Relaxed structures: Pna21 BeSiN2(010) on I-42m Cu2ZnGeSe4(101)

3 cells of BeSiN2(010) on 2 of Cu2ZnGeSe4(101), with [10-1] along [11-1]; the film is strained by +2.2% and −2.7% in the plane and +0.1% along its normal. The learned potential PET-MAD placed the film on the substrate, for up to three pairs of terminations. DFT then relaxed up to 6 Å on each side of the interface, with the rest of the substrate held and the rest of the film rigid, and the same atoms of each slab alone.

The strained slab of Pna21 BeSiN2(010) alone (36 Be, 72 N and 36 Si atoms), relaxed in r2SCAN+rVV10:
144
Lattice="-2.7807 6.2238 0 -8.3422 -6.2238 0 0 0 28.8" pbc="T T F"
N -4.202 -2.6 6.495
N -8.836 -0.525 6.495
N -2.348 1.549 6.495
N -6.676 -4.021 6.567
N -4.822 0.128 6.567
N -2.969 4.277 6.567
Si -5.808 -2.625 6.744
Be -3.702 -1.119 6.699
Si -10.443 -0.55 6.744
Be -8.336 0.955 6.699
Si -3.954 1.524 6.744
Be -1.848 3.03 6.699
Be -8.309 -1.426 7.848
Be -1.82 0.649 7.848
Be -6.455 2.724 7.848
N -8.414 -5.75 7.898
Si -7.732 -4.158 7.916
N -6.561 -1.601 7.898
Si -5.879 -0.008 7.916
N -4.707 2.548 7.898
Si -4.025 4.141 7.916
N -9.025 -2.999 7.952
N -2.537 -0.924 7.952
N -7.171 1.15 7.952
N -6.721 -4.044 9.362
N -4.239 -2.649 9.397
Be -6.025 -2.461 9.412
Si -3.559 -1.057 9.376
N -8.873 -0.575 9.397
Be -10.659 -0.386 9.412
N -4.867 0.105 9.362
Si -8.194 1.018 9.376
N -2.385 1.5 9.397
Be -4.171 1.689 9.412
Si -1.705 3.093 9.376
N -3.014 4.254 9.362
N -8.447 -5.755 10.828
Be -7.718 -4.186 10.807
N -9.056 -2.982 10.795
N -6.593 -1.606 10.828
Si -8.326 -1.41 10.813
N -2.567 -0.907 10.795
Be -5.864 -0.037 10.807
Si -1.837 0.664 10.813
N -7.202 1.167 10.795
N -4.739 2.544 10.828
Si -6.472 2.739 10.813
Be -4.01 4.113 10.807
N -4.277 -2.646 12.223
Si -6.007 -2.448 12.237
Be -3.543 -1.076 12.244
N -8.912 -0.571 12.223
Si -10.642 -0.374 12.237
Be -8.177 0.999 12.244
N -2.423 1.503 12.223
Si -4.153 1.701 12.237
Be -1.689 3.074 12.244
N -6.739 -4.017 12.264
N -4.885 0.132 12.264
N -3.031 4.282 12.264
N -8.4 -5.76 13.663
Si -7.729 -4.168 13.687
N -9.028 -3.007 13.7
N -6.547 -1.611 13.663
Be -8.346 -1.417 13.678
N -2.539 -0.933 13.7
Si -5.876 -0.019 13.687
Be -1.857 0.658 13.678
N -7.174 1.142 13.7
N -4.693 2.539 13.663
Be -6.492 2.732 13.678
Si -4.022 4.13 13.687
N -6.713 -4.043 15.096
N -4.228 -2.645 15.134
Be -6.027 -2.455 15.119
Si -3.558 -1.053 15.108
N -8.862 -0.57 15.134
Be -10.662 -0.381 15.119
N -4.859 0.106 15.096
Si -8.193 1.021 15.108
N -2.374 1.504 15.134
Be -4.174 1.694 15.119
Si -1.704 3.096 15.108
N -3.006 4.255 15.096
N -9.057 -2.981 16.531
N -2.569 -0.906 16.531
N -7.204 1.168 16.531
N -8.448 -5.757 16.571
Be -7.714 -4.187 16.552
N -6.594 -1.608 16.571
Si -8.325 -1.413 16.558
Be -5.86 -0.038 16.552
Si -1.837 0.662 16.558
N -4.74 2.541 16.571
Si -6.471 2.737 16.558
Be -4.006 4.112 16.552
N -6.739 -4.016 18
N -4.277 -2.646 17.966
Si -6.007 -2.448 17.98
Be -3.543 -1.076 17.988
N -8.912 -0.571 17.966
Si -10.642 -0.374 17.98
N -4.885 0.133 18
Be -8.177 0.999 17.988
N -2.423 1.503 17.966
Si -4.153 1.701 17.98
Be -1.689 3.074 17.988
N -3.031 4.282 18
N -8.407 -5.757 19.394
Si -7.73 -4.166 19.412
N -9.037 -3.005 19.432
N -6.553 -1.608 19.394
Be -8.344 -1.421 19.368
N -2.548 -0.931 19.432
Si -5.876 -0.017 19.412
Be -1.856 0.654 19.368
N -7.183 1.144 19.432
N -4.699 2.542 19.394
Be -6.49 2.729 19.368
Si -4.022 4.132 19.412
N -6.708 -4.038 20.838
N -4.854 0.112 20.838
N -3 4.261 20.838
N -4.238 -2.638 20.892
Be -5.987 -2.462 20.942
Si -3.561 -1.046 20.873
N -8.872 -0.563 20.892
Be -10.621 -0.388 20.942
Si -8.195 1.029 20.873
N -2.384 1.511 20.892
Be -4.133 1.687 20.942
Si -1.707 3.103 20.873
Si -8.117 -1.59 22.035
Si -1.629 0.484 22.035
Si -6.263 2.559 22.035
Be -7.882 -4.229 22.074
Be -6.028 -0.08 22.074
Be -4.174 4.07 22.074
N -8.99 -2.983 22.222
N -2.502 -0.909 22.222
N -7.137 1.166 22.222
N -8.365 -5.712 22.29
N -6.511 -1.563 22.29
N -4.657 2.587 22.29
